Relaxed point defects in KGaSe2 (I4/mcm)

Each is one defect in a periodic cell, named by the atoms that it adds and removes. Nearby atoms may have rearranged, and its site needn't be the most stable one. Unless it was free, the lattice is the bulk crystal's, which may come from another functional.

One Se vacancy (Ga12K12Se23, charge +1, atomic moments summing to 0.7 μB), relaxed in r2SCAN+rVV10:
47
Lattice="3.9751 3.9751 9.7075 -3.9751 -3.9751 9.7075 7.9502 -7.9502 0" pbc="T T T"
K 3.896 -3.9 1.601
K 0.074 -0.081 1.601
Se 5.372 -6.557 3.165
Se 2.721 -1.25 3.232
Ga 4.052 -7.873 4.75
Ga 0.021 -3.953 4.839
K 3.985 -3.917 4.849
K 0.056 0.008 4.851
Se 5.3 -9.252 6.341
Se 2.685 -6.619 6.345
Se 1.307 -2.673 6.459
Se 5.282 -1.273 6.478
Se 2.706 1.308 6.478
Se 6.724 -5.195 6.551
Ga 3.311 -8.614 7.506
Ga 0.033 -3.942 8.091
K 3.966 -3.928 8.064
Ga 8.02 -3.904 8.131
K 0.042 -0.009 8.061
Ga 3.983 0.007 8.087
Se 2.676 -9.244 9.703
Se 1.326 -5.252 9.704
Se 9.262 -5.268 9.704
Se 6.662 -2.655 9.704
Se -1.274 -2.646 9.703
Se 2.696 -1.272 9.707
Se 5.272 1.291 9.698
Ga 0.028 -3.947 11.316
K 3.965 -3.933 11.344
Ga 8.016 -3.908 11.275
K 0.037 -0.011 11.347
Ga 3.987 0.012 11.319
Ga 3.308 -8.617 11.896
Se 6.723 -5.196 12.862
Se 1.305 -2.676 12.943
Se 5.279 -1.273 12.929
Se 2.706 1.308 12.929
Se 5.288 -9.257 13.068
Se 2.678 -6.631 13.065
Ga 0.022 -3.953 14.57
K 3.988 -3.916 14.559
K 0.056 0.009 14.556
Ga 4.049 -7.876 14.662
Se 5.375 -6.555 16.234
Se 2.723 -1.249 16.182
K 3.903 -3.901 17.805
K 0.072 -0.076 17.805

One Ga vacancy (Ga11K12Se24, charge -3), relaxed in r2SCAN+rVV10:
47
Lattice="3.9751 3.9751 9.7075 -3.9751 -3.9751 9.7075 7.9502 -7.9502 0" pbc="T T T"
K 7.941 -7.637 1.612
K 4.298 -3.986 1.613
Se 2.69 -1.278 3.224
Se 5.247 -6.684 3.263
Ga 3.976 -7.95 4.921
K 7.95 -7.92 4.859
K 4.006 -3.973 4.854
Se 6.69 -5.229 6.411
Se 5.271 -9.252 6.472
Se 2.679 -6.648 6.47
Se 1.284 -2.695 6.451
Se 5.248 -1.277 6.514
Se 2.703 1.277 6.513
Ga 7.956 -3.97 8.029
K 7.916 -7.883 8.069
Ga 0.002 -3.974 8.075
K 4.044 -4.009 8.07
Ga 3.974 -0.001 8.137
Ga 3.974 -7.95 8.271
Se 2.579 -9.346 9.51
Se 5.374 -6.554 9.504
Se 1.284 -5.261 9.674
Se 9.238 -5.267 9.718
Se -1.282 -2.688 9.673
Se 6.663 -2.683 9.717
Se 2.673 -1.292 9.761
Se 5.277 1.292 9.755
K 7.628 -7.937 11.321
K 3.987 -4.289 11.318
Ga -0.001 -3.976 11.312
Ga 7.949 -3.977 11.33
Ga 3.977 0.002 11.337
Se 1.287 -2.695 12.924
Se 5.269 -1.299 12.935
Se 2.682 1.299 12.936
Se 6.675 -5.243 12.976
Se 5.398 -9.38 13.131
Se 2.553 -6.519 13.131
Ga 3.977 -7.948 14.352
Ga 3.973 -0.003 14.537
K 7.923 -7.954 14.562
Ga 0.003 -3.973 14.566
K 3.974 -4.002 14.567
Se 5.244 -6.688 16.112
Se 2.69 -1.281 16.167
K 7.881 -7.917 17.778
K 4.012 -4.042 17.778

One Ga vacancy (Ga11K12Se24, charge -2, atomic moments summing to 0.6 μB), relaxed in r2SCAN+rVV10:
47
Lattice="3.9751 3.9751 9.7075 -3.9751 -3.9751 9.7075 7.9502 -7.9502 0" pbc="T T T"
K 7.947 -7.71 1.614
K 4.251 -3.982 1.614
Se 2.702 -1.285 3.211
Se 5.258 -6.679 3.269
Ga 3.976 -7.95 4.911
K 7.944 -7.94 4.863
K 3.998 -3.985 4.854
Se 1.287 -2.694 6.443
Se 5.273 -9.255 6.468
Se 2.676 -6.646 6.467
Se 6.681 -5.232 6.486
Se 5.256 -1.281 6.483
Se 2.695 1.281 6.482
K 7.954 -7.916 8.076
Ga 0.002 -3.974 8.065
K 4.007 -3.959 8.075
Ga 7.95 -3.976 8.1
Ga 3.972 -0.003 8.111
Ga 3.981 -7.945 8.185
Se 2.599 -9.346 9.477
Se 5.349 -6.557 9.488
Se 1.29 -5.262 9.665
Se 9.238 -5.273 9.747
Se -1.289 -2.688 9.665
Se 6.664 -2.676 9.747
Se 2.676 -1.285 9.74
Se 5.273 1.284 9.731
K 7.669 -7.938 11.319
K 3.983 -4.22 11.318
Ga -0.002 -3.977 11.295
Ga 3.977 0.002 11.327
Ga 7.946 -3.979 11.354
Se 1.272 -2.691 12.912
Se 5.271 -1.295 12.926
Se 2.681 1.297 12.926
Se 6.666 -5.248 12.986
Se 5.343 -9.347 13.121
Se 2.612 -6.547 13.118
Ga 3.975 -7.949 14.433
Ga 0.001 -3.975 14.55
Ga 3.975 0 14.529
K 7.934 -7.939 14.561
K 3.983 -3.981 14.569
Se 5.255 -6.684 16.206
Se 2.69 -1.28 16.155
K 3.964 -4.001 17.783
K -0.023 -0.024 17.783

One interstitial Se atom (Ga12K12Se25, charge -2), relaxed in r2SCAN+rVV10:
49
Lattice="3.9751 3.9751 9.7075 -3.9751 -3.9751 9.7075 7.9502 -7.9502 0" pbc="T T T"
K 4.025 -4.085 1.638
K 0.094 -0.1 1.715
Se 5.2 -6.777 3.242
Se 2.698 -1.347 3.243
Ga 7.871 -4.066 4.76
K 3.975 -4.043 4.836
K 7.842 -7.986 4.87
Ga 3.958 -0.048 4.865
Se 2.611 -6.625 6.392
Se 6.598 -5.309 6.37
Se 1.21 -2.715 6.424
Se 5.179 -9.296 6.497
Se 5.236 -1.327 6.498
Se 2.649 1.209 6.486
Ga 4.154 -7.666 7.972
K 3.871 -3.909 8.022
K -0.014 -0.053 8.039
Ga 7.848 -4.058 8.052
Ga -0.072 -3.967 8.079
Ga 3.939 -0.058 8.113
Se 5.558 -6.278 9.189
Se 9.135 -5.424 9.69
Se 1.206 -5.237 9.685
Se 6.506 -2.77 9.71
Se -1.381 -2.685 9.691
Se 10.059 -2.513 9.677
Se 2.617 -1.323 9.747
Se 5.269 1.191 9.746
Se 2.895 -8.289 9.903
K 7.818 -8.004 11.31
K 3.905 -4.112 11.307
Ga -0.064 -3.973 11.32
Ga 7.887 -4.037 11.299
Ga 3.932 -0.059 11.336
Ga 4.663 -7.333 11.644
Se 1.243 -2.719 12.943
Se 5.216 -1.358 12.937
Se 2.622 1.227 12.94
Se 6.579 -5.34 12.984
Se 5.317 -9.47 13.131
Se 2.528 -6.575 13.139
Ga 3.923 -0.065 14.538
K 7.848 -7.993 14.565
K 3.948 -4.069 14.593
Ga 7.874 -4.02 14.562
Se 5.19 -6.799 16.126
Se 2.683 -1.352 16.174
K 0.062 -0.211 17.726
K 4.082 -4.181 17.835

One interstitial Se atom (Ga12K12Se25, charge -1, atomic moments summing to 0.7 μB), relaxed in r2SCAN+rVV10:
49
Lattice="3.9751 3.9751 9.7075 -3.9751 -3.9751 9.7075 7.9502 -7.9502 0" pbc="T T T"
K 3.948 -4.094 1.639
K 0.125 -0.167 1.707
Se 2.713 -1.334 3.238
Se 5.19 -6.796 3.252
K 3.988 -4.038 4.834
Ga 7.89 -4.028 4.827
K 7.863 -7.968 4.856
Ga 3.964 -0.043 4.861
Se 2.633 -6.62 6.398
Se 6.61 -5.313 6.427
Se 1.242 -2.7 6.43
Se 5.189 -9.291 6.499
Se 5.24 -1.335 6.48
Se 2.652 1.226 6.469
Ga 4.153 -7.684 7.962
K 3.897 -3.944 8.046
K 0.003 -0.06 8.048
Ga 7.89 -4.035 8.084
Ga -0.043 -3.948 8.08
Ga 3.938 -0.062 8.09
Se 5.522 -6.394 9.395
Se 9.152 -5.423 9.704
Se 1.222 -5.228 9.694
Se 6.509 -2.781 9.708
Se -1.367 -2.678 9.697
Se 10.078 -2.582 9.714
Se 2.631 -1.321 9.725
Se 5.262 1.183 9.72
Se 2.758 -8.307 9.821
K 7.871 -8.001 11.321
Ga -0.043 -3.955 11.321
K 3.905 -4.035 11.327
Ga 7.879 -4.045 11.307
Ga 3.933 -0.058 11.333
Ga 4.423 -7.482 11.536
Se 5.225 -1.348 12.94
Se 2.634 1.234 12.943
Se 5.258 -9.346 13.007
Se 6.57 -5.344 12.966
Se 1.25 -2.701 12.955
Se 2.598 -6.592 13.085
Ga 3.948 -0.041 14.544
K 7.865 -7.988 14.56
K 3.957 -4.038 14.59
Ga 7.866 -4.037 14.56
Se 5.214 -6.778 16.153
Se 2.706 -1.331 16.175
K 0.097 -0.208 17.72
K 3.993 -4.135 17.811

One interstitial K atom (Ga12K13Se24, charge +1), loosely relaxed in r2SCAN+rVV10:
49
Lattice="3.9751 3.9751 9.7075 -3.9751 -3.9751 9.7075 7.9502 -7.9502 0" pbc="T T T"
K 3.875 -3.921 1.674
K 0.255 -0.396 1.776
Se 5.321 -6.825 3.104
Se 2.762 -1.314 3.286
Ga 0.059 -3.998 4.822
K 4.055 -3.961 4.817
Ga 7.991 -4.006 4.869
K -0.027 -0.046 4.875
Se 2.777 -6.535 6.323
Se 6.638 -5.353 6.385
Se 1.279 -2.679 6.44
Se 5.297 -1.337 6.48
Se 2.658 1.197 6.471
Se 5.196 -9.252 6.552
Ga 4.122 -7.632 8.018
Ga 7.889 -4.227 8.069
Ga -0.056 -3.901 8.071
K 3.976 -3.947 8.077
K -0.029 -0.147 8.071
Ga 3.928 -0.126 8.079
Se 2.528 -8.085 9.709
Se 5.509 -6.501 9.699
Se 9.145 -5.609 9.706
Se 1.216 -5.095 9.706
K 10.28 -2.872 9.687
Se 6.794 -2.781 9.703
Se -1.485 -2.693 9.703
Se 2.652 -1.386 9.709
Se 5.253 1.122 9.702
Ga 7.892 -4.224 11.34
Ga -0.063 -3.904 11.338
K 3.979 -3.949 11.333
K -0.03 -0.144 11.338
Ga 3.932 -0.123 11.33
Ga 4.127 -7.628 11.393
Se 5.197 -9.251 12.855
Se 5.299 -1.338 12.928
Se 2.661 1.195 12.94
Se 6.639 -5.354 13.025
Se 1.274 -2.68 12.963
Se 2.775 -6.534 13.086
Ga 7.993 -4.005 14.535
K -0.028 -0.045 14.533
Ga 0.055 -3.996 14.586
K 4.056 -3.963 14.593
Se 2.77 -1.316 16.128
Se 5.319 -6.83 16.297
K 0.261 -0.403 17.63
K 3.878 -3.926 17.736

One interstitial Ga atom (Ga13K12Se24, charge +3), loosely relaxed in r2SCAN+rVV10:
49
Lattice="3.9751 3.9751 9.7075 -3.9751 -3.9751 9.7075 7.9502 -7.9502 0" pbc="T T T"
K 3.932 -3.806 1.64
K 0.144 -0.005 1.642
Se 5.217 -6.677 3.165
Se 2.7 -1.242 3.245
K 3.85 -3.908 4.825
K 0.04 -0.092 4.827
Ga 7.786 -4.088 4.852
Se 6.434 -5.457 6.342
Se 5.256 -9.242 6.412
Se 2.659 -6.635 6.414
Se 1.279 -2.675 6.433
Se 5.271 -1.286 6.477
Se 2.671 1.319 6.479
Ga 4.045 -7.852 7.921
Ga 7.625 -4.329 7.945
Ga 0.013 -3.946 8.07
K 3.823 -3.898 8.056
K 0.046 -0.138 8.055
Ga 3.968 0.014 8.076
Ga 9.194 -2.669 9.131
Se 6.762 -2.648 9.645
Se 2.844 -9.057 9.719
Se 5.249 -6.654 9.684
Se 1.303 -5.239 9.703
Se 9.25 -5.13 9.669
Se -1.276 -2.653 9.704
Se 2.687 -1.254 9.701
Se 5.251 1.298 9.696
Ga 0.01 -3.951 11.325
K 3.871 -3.876 11.334
K 0.065 -0.072 11.337
Ga 3.976 0.022 11.314
Ga 4.157 -7.729 11.54
Ga 7.83 -4.041 11.461
Se 1.279 -2.671 12.949
Se 5.273 -1.284 12.901
Se 2.677 1.327 12.9
Se 5.286 -9.203 13.043
Se 2.677 -6.595 13.034
Se 6.566 -5.316 12.967
Ga 7.919 -3.978 14.528
Ga 3.983 0.03 14.506
Ga 0.007 -3.948 14.574
K 3.927 -3.899 14.562
K 0.051 -0.018 14.561
Se 2.708 -1.231 16.129
Se 5.178 -6.75 16.352
K 3.866 -3.704 17.737
K 0.236 -0.079 17.748

One interstitial Ga atom (Ga13K12Se24, charge +1), relaxed in r2SCAN+rVV10:
49
Lattice="3.9751 3.9751 9.7075 -3.9751 -3.9751 9.7075 7.9502 -7.9502 0" pbc="T T T"
K 0.11 -0.208 1.65
K 3.863 -3.89 1.688
Se 5.327 -6.816 3.106
Se 2.708 -1.275 3.258
Ga 0.035 -3.98 4.832
K 4.027 -3.948 4.823
K 0.002 -0.066 4.845
Ga 7.975 -4.001 4.888
Ga 4.005 -0.016 4.871
Se 2.762 -6.548 6.349
Se 6.628 -5.378 6.385
Se 1.297 -2.694 6.446
Se 5.209 -9.247 6.536
Se 5.298 -1.324 6.473
Se 2.67 1.215 6.486
Ga 4.104 -7.68 8.008
Ga 7.964 -4.36 8.065
Ga -0.031 -3.914 8.083
K 3.988 -3.935 8.075
K -0.016 -0.18 8.067
Ga 3.953 -0.094 8.088
Ga 9.812 -2.689 9.504
Se 2.535 -8.277 9.742
Se 5.435 -6.525 9.708
Se 9.184 -5.696 9.726
Se 1.252 -5.148 9.707
Se 6.962 -2.792 9.694
Se -1.405 -2.677 9.706
Se 2.697 -1.382 9.718
Se 5.263 1.162 9.711
Ga -0.038 -3.92 11.332
K 3.999 -3.937 11.342
Ga 3.952 -0.083 11.337
Ga 4.136 -7.68 11.437
Ga 8.002 -4.292 11.358
K -0.02 -0.175 11.361
Se 5.23 -9.249 12.91
Se 5.29 -1.326 12.945
Se 2.671 1.23 12.932
Se 6.645 -5.354 13.017
Se 1.293 -2.701 12.965
Se 2.765 -6.548 13.072
Ga 7.988 -3.999 14.531
K 4.04 -3.963 14.597
K 0.006 -0.043 14.572
Se 2.732 -1.277 16.148
Se 5.335 -6.852 16.347
K 3.875 -3.854 17.739
K 0.181 -0.287 17.738

One interstitial Ga atom (Ga13K12Se24, charge +2, atomic moments summing to 0.7 μB), relaxed in r2SCAN+rVV10:
49
Lattice="3.9751 3.9751 9.7075 -3.9751 -3.9751 9.7075 7.9502 -7.9502 0" pbc="T T T"
K 0.144 -0.014 1.647
K 3.997 -3.877 1.653
Se 5.247 -6.743 3.185
Se 2.74 -1.275 3.25
Ga 7.878 -4.093 4.84
Ga 0.046 -3.981 4.826
K 3.921 -3.949 4.834
K 0.068 -0.106 4.837
Se 6.487 -5.483 6.291
Se 5.289 -9.275 6.478
Se 2.709 -6.669 6.462
Se 1.322 -2.706 6.451
Se 5.307 -1.32 6.489
Se 2.712 1.28 6.491
Ga 4.111 -7.853 8.014
Ga 7.626 -4.374 7.99
Ga 0.051 -3.976 8.087
K 3.889 -3.939 8.07
K 0.082 -0.142 8.069
Ga 4.008 -0.024 8.089
Ga 9.303 -2.717 9.166
Se 5.394 -6.581 9.678
Se 1.336 -5.264 9.717
Se 9.233 -5.292 9.714
Se -1.244 -2.686 9.712
Se 6.732 -2.747 9.706
Se 2.728 -1.296 9.715
Se 5.291 1.255 9.717
Se 2.926 -8.974 9.848
Ga 0.05 -3.97 11.339
Ga 4.008 -0.019 11.335
K 3.934 -3.921 11.351
K 0.098 -0.102 11.353
Ga 4.247 -7.714 11.51
Ga 7.872 -4.123 11.458
Se 5.309 -1.315 12.929
Se 2.716 1.286 12.928
Se 5.35 -9.233 13.001
Se 2.743 -6.607 13.013
Se 6.612 -5.36 13.027
Se 1.326 -2.703 12.969
Ga 0.045 -3.983 14.585
K 3.986 -3.964 14.592
Ga 7.961 -4.018 14.576
K 0.058 -0.042 14.587
Se 2.749 -1.276 16.158
Se 5.156 -6.845 16.34
K 3.93 -3.801 17.774
K 0.233 -0.116 17.772

Se in place of one K atom (Ga12K11Se25, charge +1), relaxed in r2SCAN+rVV10:
48
Lattice="3.9751 3.9751 9.7075 -3.9751 -3.9751 9.7075 7.9502 -7.9502 0" pbc="T T T"
K 3.988 -3.911 1.572
Se 7.284 -8.442 2.487
Se 5.413 -7.039 3.006
Se 2.707 -1.21 3.268
K 3.984 -3.846 4.837
Ga 0.134 -3.949 4.924
K 0.321 0.249 5.162
Se 2.761 -6.66 6.317
Se 6.56 -5.224 6.372
Se 5.278 -9.308 6.484
Se 1.332 -2.625 6.492
Se 5.311 -1.286 6.459
Se 2.828 1.376 6.56
Ga 7.849 -3.984 7.995
K 7.849 -7.997 8.136
Ga 3.95 -7.942 8.052
K 3.959 -4.002 8.065
Ga -0.017 -3.895 8.119
Ga 4.054 -0.013 8.091
Se 9.062 -5.402 9.545
Se 2.601 -9.161 9.648
Se 5.213 -6.654 9.674
Se 1.266 -5.219 9.696
Se 6.609 -2.676 9.673
Se -1.322 -2.644 9.721
Se 2.709 -1.291 9.679
Se 5.344 1.27 9.707
Ga 7.787 -4.173 11.125
Ga 4.092 -0.082 11.201
K 7.838 -8.004 11.333
Ga 3.91 -7.944 11.278
K 3.914 -3.983 11.298
Ga -0.033 -3.918 11.324
Se 2.664 1.258 12.819
Se 5.176 -9.244 12.89
Se 2.629 -6.626 12.889
Se 6.62 -5.313 12.916
Se 1.295 -2.622 12.927
Se 5.284 -1.265 12.945
Ga 3.93 -7.91 14.498
K 3.949 -3.971 14.527
Ga 7.958 -4.165 14.568
Ga 0.054 -3.91 14.582
K 7.862 -7.97 14.698
Se 5.208 -6.668 16.153
Se 2.709 -1.185 16.15
K 4.004 -3.923 17.732
K 7.865 -7.953 18.285

Se in place of one K atom (Ga12K11Se25, charge +3), loosely relaxed in r2SCAN+rVV10:
48
Lattice="3.9751 3.9751 9.7075 -3.9751 -3.9751 9.7075 7.9502 -7.9502 0" pbc="T T T"
K 3.883 -4.079 1.607
Se 2.485 -0.951 3.004
Se 5.192 -6.685 3.283
K 7.771 -7.985 4.739
K 3.788 -4.14 4.898
Ga 7.525 -3.786 5.07
Se 5.107 -1.351 6.29
Se 2.627 1.322 6.434
Se 5.291 -9.302 6.498
Se 6.523 -5.32 6.524
Se 1.186 -2.752 6.499
Se 2.631 -6.812 6.627
Ga 0.216 -4.415 7.851
Ga 3.916 -0.045 8.027
K 0.053 0.054 8.033
Ga 4.092 -8.025 8.126
Ga 7.94 -4.089 8.148
K 3.972 -3.926 8.108
Se 5.259 1.19 9.63
Se 5.301 -6.627 9.715
Se 1.342 -5.388 9.713
Se 9.277 -5.295 9.733
Se 6.682 -2.735 9.708
Se -1.25 -2.631 9.747
Se 2.642 -1.305 9.675
Se 2.98 -9.44 9.918
K 8.048 -7.849 11.321
Ga 0.237 -3.945 11.265
K 4.069 -3.891 11.319
Se -3.014 -3.022 11.337
Ga 3.933 0.02 11.281
Ga 3.988 -7.725 11.353
Ga 7.979 -4.031 11.351
Se 5.315 -9.187 12.902
Se 2.564 -6.621 12.924
Se 1.336 -2.645 12.912
Se 5.224 -1.275 12.926
Se 2.674 1.333 12.894
Se 6.645 -5.303 12.966
K 4.023 -3.981 14.529
Ga -0.058 -3.834 14.515
Ga 3.869 -0.01 14.483
Ga 7.917 -4.033 14.609
K 0.064 0.062 14.609
Se 5.209 -6.778 16.133
Se 2.634 -1.419 16.119
K 3.836 -4.181 17.736
K -0.028 -0.18 17.918

Se in place of one K atom (Ga12K11Se25, charge -1), relaxed in r2SCAN+rVV10:
48
Lattice="3.9751 3.9751 9.7075 -3.9751 -3.9751 9.7075 7.9502 -7.9502 0" pbc="T T T"
K 3.95 -3.941 1.573
Se 7.181 -7.723 2.059
Se 5.26 -6.729 2.924
Se 2.724 -1.288 3.274
K 4.002 -3.884 4.815
K 0.196 -0.044 4.861
Ga 3.989 -0.017 4.905
Se 2.763 -6.631 6.278
Se 6.609 -5.268 6.282
Se 5.278 -9.255 6.445
Se 1.29 -2.775 6.499
Se 5.281 -1.313 6.519
Se 2.724 1.276 6.55
Ga 3.966 -7.868 7.998
Ga 7.812 -4.017 7.962
K 3.921 -4.02 8.059
K -0.04 -0.074 8.05
Ga -0.007 -3.969 8.17
Ga 4.009 -0.02 8.162
Se 9.024 -5.364 9.535
Se 2.651 -9.071 9.585
Se 5.282 -6.642 9.638
Se 6.547 -2.677 9.586
Se 1.298 -5.263 9.758
Se -1.27 -2.662 9.767
Se 2.691 -1.291 9.755
Se 5.254 1.258 9.793
Ga 7.774 -4.083 11.122
Ga 4.016 -7.972 11.262
K 3.954 -3.959 11.313
Ga -0.006 -3.964 11.376
K 0.051 0.006 11.36
Ga 3.965 -0.006 11.409
Se 5.378 -9.108 12.929
Se 2.696 -6.647 12.868
Se 6.644 -5.285 12.901
Se 1.293 -2.696 12.999
Se 5.314 -1.354 12.968
Se 2.664 1.128 13.094
Ga 4.017 -7.902 14.484
Ga 8.029 -4.067 14.468
K 3.959 -4.01 14.556
Ga 3.963 -0.142 14.636
K 0.001 -0.049 14.746
Se 5.224 -6.657 16.187
Se 2.683 -1.341 16.317
K 3.988 -3.947 17.781
K 7.851 -7.93 18.304

Se in place of one K atom (Ga12K11Se25, charge -3), loosely relaxed in r2SCAN+rVV10:
48
Lattice="3.9751 3.9751 9.7075 -3.9751 -3.9751 9.7075 7.9502 -7.9502 0" pbc="T T T"
Se 7.092 -8.06 1.644
K 3.959 -3.961 1.642
Se 2.671 -1.262 3.232
Se 5.051 -6.214 3.537
K 7.832 -7.828 4.554
Ga 3.977 -0.018 4.843
Ga 3.909 -7.75 4.852
K 3.819 -3.776 4.92
Se 6.544 -5.178 6.345
Se 5.121 -9.167 6.464
Se 2.536 -6.569 6.519
Se 1.189 -2.778 6.476
Se 5.273 -1.301 6.483
Se 2.675 1.219 6.451
K -0.157 -0.192 7.874
Ga 7.903 -4.124 8.037
Ga 3.868 -7.853 8.081
K 4.014 -3.956 8.119
Ga 3.96 -0.021 8.118
Ga -0.024 -4.017 8.157
Se 9.03 -5.722 9.289
Se 2.66 -9.13 9.68
Se 5.268 -6.639 9.664
Se -1.294 -2.699 9.736
Se 2.718 -1.346 9.739
Se 5.284 1.174 9.734
Se 1.314 -5.266 9.758
Se 6.97 -2.772 9.804
Ga 3.99 -7.939 11.287
Ga -0.012 -3.971 11.345
K 4.239 -3.981 11.324
Ga 8.721 -4.008 11.317
K 0.018 0.006 11.296
Ga 3.963 -0.001 11.39
Se 6.979 -5.185 12.836
Se 5.308 -9.133 12.932
Se 2.716 -6.565 12.88
Se 1.319 -2.711 12.95
Se 5.266 -1.355 12.971
Se 2.664 1.15 13.071
Ga 3.946 -7.899 14.509
K 4.027 -4.037 14.561
Ga 3.87 -0.192 14.618
K 7.926 -7.911 14.671
Se 5.236 -6.695 16.166
Se 2.631 -1.403 16.341
K 3.962 -4.08 17.837
K 7.835 -8.013 18.119

Se in place of one K atom (Ga12K11Se25, charge +4, atomic moments summing to 0.7 μB), loosely relaxed in r2SCAN+rVV10:
48
Lattice="3.9751 3.9751 9.7075 -3.9751 -3.9751 9.7075 7.9502 -7.9502 0" pbc="T T T"
K 3.881 -4.039 1.614
Se 2.485 -0.958 2.994
Se 5.15 -6.655 3.299
K 7.774 -7.967 4.738
K 3.774 -4.1 4.905
Ga 7.516 -3.771 5.064
Se 5.106 -1.349 6.289
Se 2.635 1.319 6.432
Se 5.277 -9.306 6.503
Se 6.531 -5.317 6.521
Se 1.168 -2.74 6.508
Se 2.645 -6.798 6.631
Ga 0.217 -4.425 7.854
K 7.992 -7.899 8.032
Ga 3.905 -0.058 8.008
Ga 4.089 -8.026 8.149
Ga 7.95 -4.074 8.111
K 3.981 -3.945 8.106
Se 5.229 1.204 9.618
Se 5.304 -6.631 9.725
Se 1.34 -5.398 9.708
Se 9.243 -5.296 9.737
Se 6.712 -2.73 9.714
Se -1.259 -2.628 9.737
Se 2.658 -1.329 9.668
Se 2.982 -9.438 9.937
Ga 0.236 -3.947 11.253
K 4.069 -3.916 11.318
Se -2.997 -3.016 11.334
Ga 3.94 -0.006 11.255
K 0.099 0.071 11.32
Ga 3.992 -7.724 11.369
Ga 7.979 -4.024 11.372
Se 5.318 -9.197 12.907
Se 2.566 -6.603 12.926
Se 1.338 -2.651 12.902
Se 5.208 -1.273 12.929
Se 2.719 1.326 12.882
Se 6.683 -5.326 12.975
K 4.021 -3.986 14.528
Ga -0.061 -3.842 14.495
Ga 3.861 -0.019 14.521
Ga 7.91 -4.03 14.628
K 0.075 0.034 14.608
Se 5.216 -6.766 16.118
Se 2.633 -1.438 16.125
K 3.861 -4.175 17.737
K -0.049 -0.152 17.905

Se in place of one K atom (Ga12K11Se25, charge +2, atomic moments summing to 0.7 μB), loosely relaxed in r2SCAN+rVV10:
48
Lattice="3.9751 3.9751 9.7075 -3.9751 -3.9751 9.7075 7.9502 -7.9502 0" pbc="T T T"
K 3.939 -4.076 1.561
Se 0.709 0.647 2.184
Se 2.419 -0.888 2.995
Se 5.204 -6.735 3.249
K 3.889 -4.131 4.856
K 7.699 -8.082 4.982
Ga 7.68 -3.911 4.974
Se 5.113 -1.326 6.303
Se 1.311 -2.729 6.393
Se 5.209 -9.331 6.518
Se 2.643 -6.735 6.488
Se 6.565 -5.318 6.505
Se 2.638 1.37 6.489
Ga 0.075 -4.053 7.991
Ga 3.945 -8.018 8.092
Ga 7.958 -4.068 8.118
K 3.951 -3.982 8.08
K 0.048 0.04 8.074
Ga 3.944 -0.036 8.051
Se -1.094 -2.575 9.566
Se 5.294 1.194 9.631
Se 2.671 -9.314 9.75
Se 5.243 -6.687 9.678
Se 1.323 -5.325 9.685
Se 9.281 -5.305 9.706
Se 6.673 -2.75 9.691
Se 2.688 -1.327 9.684
Ga 3.868 -7.866 11.221
Ga 0.171 -3.84 11.159
Ga 7.967 -4.064 11.311
K 4.045 -3.97 11.307
Ga 3.988 -0.001 11.278
K 0.099 0.068 11.308
Se 5.304 -9.208 12.845
Se 2.618 -6.678 12.918
Se 6.65 -5.342 12.94
Se 1.306 -2.662 12.911
Se 5.273 -1.313 12.898
Se 2.729 1.288 12.899
K 3.987 -3.985 14.533
Ga 3.958 -0.039 14.512
Ga 7.904 -4.062 14.584
Ga -0.027 -3.755 14.586
K 0.092 0.021 14.652
Se 5.227 -6.765 16.126
Se 2.713 -1.341 16.16
K 3.948 -4.084 17.753
K 0.083 -0.04 18.109

Se in place of one K atom (Ga12K11Se25, charge -2, atomic moments summing to 0.7 μB), relaxed in r2SCAN+rVV10:
48
Lattice="3.9751 3.9751 9.7075 -3.9751 -3.9751 9.7075 7.9502 -7.9502 0" pbc="T T T"
K 4.001 -4.029 1.651
Se 6.554 -7.764 1.825
Se 2.71 -1.271 3.23
Se 5.268 -6.143 3.696
K 7.94 -7.941 4.558
Ga 4.012 -7.755 4.824
K 3.852 -3.739 4.927
Se 5.159 -9.197 6.443
Se 2.601 -6.559 6.446
Se 6.597 -5.189 6.394
Se 1.22 -2.752 6.475
Se 5.306 -1.292 6.501
Se 2.698 1.226 6.459
K -0.16 -0.193 7.886
Ga 3.924 -7.823 8.03
Ga 7.938 -4.067 8.003
Ga -0.012 -4.008 8.142
K 4.014 -3.975 8.105
Ga 3.98 -0.018 8.123
Se 9.066 -5.728 9.291
Se 2.667 -9.075 9.606
Se 5.295 -6.63 9.666
Se 1.322 -5.275 9.735
Se -1.275 -2.7 9.743
Se 2.719 -1.35 9.725
Se 6.858 -2.774 9.754
Se 5.277 1.195 9.767
Ga 8.299 -4.265 11.098
Ga 3.991 -7.934 11.266
Ga 0.018 -3.983 11.339
K 4.128 -3.983 11.323
K 0.014 -0.05 11.314
Ga 3.977 -0.055 11.388
Se 5.288 -9.177 12.902
Se 2.725 -6.585 12.886
Se 6.892 -5.177 12.876
Se 1.332 -2.715 12.951
Se 5.298 -1.361 12.983
Se 2.659 1.112 13.042
Ga 3.962 -7.928 14.506
Ga 0.035 -3.995 14.561
K 4.031 -4.031 14.564
Ga 3.926 -0.159 14.612
K 7.934 -7.951 14.699
Se 5.275 -6.69 16.153
Se 2.649 -1.363 16.299
K 3.98 -4.017 17.819
K 7.85 -7.973 18.291
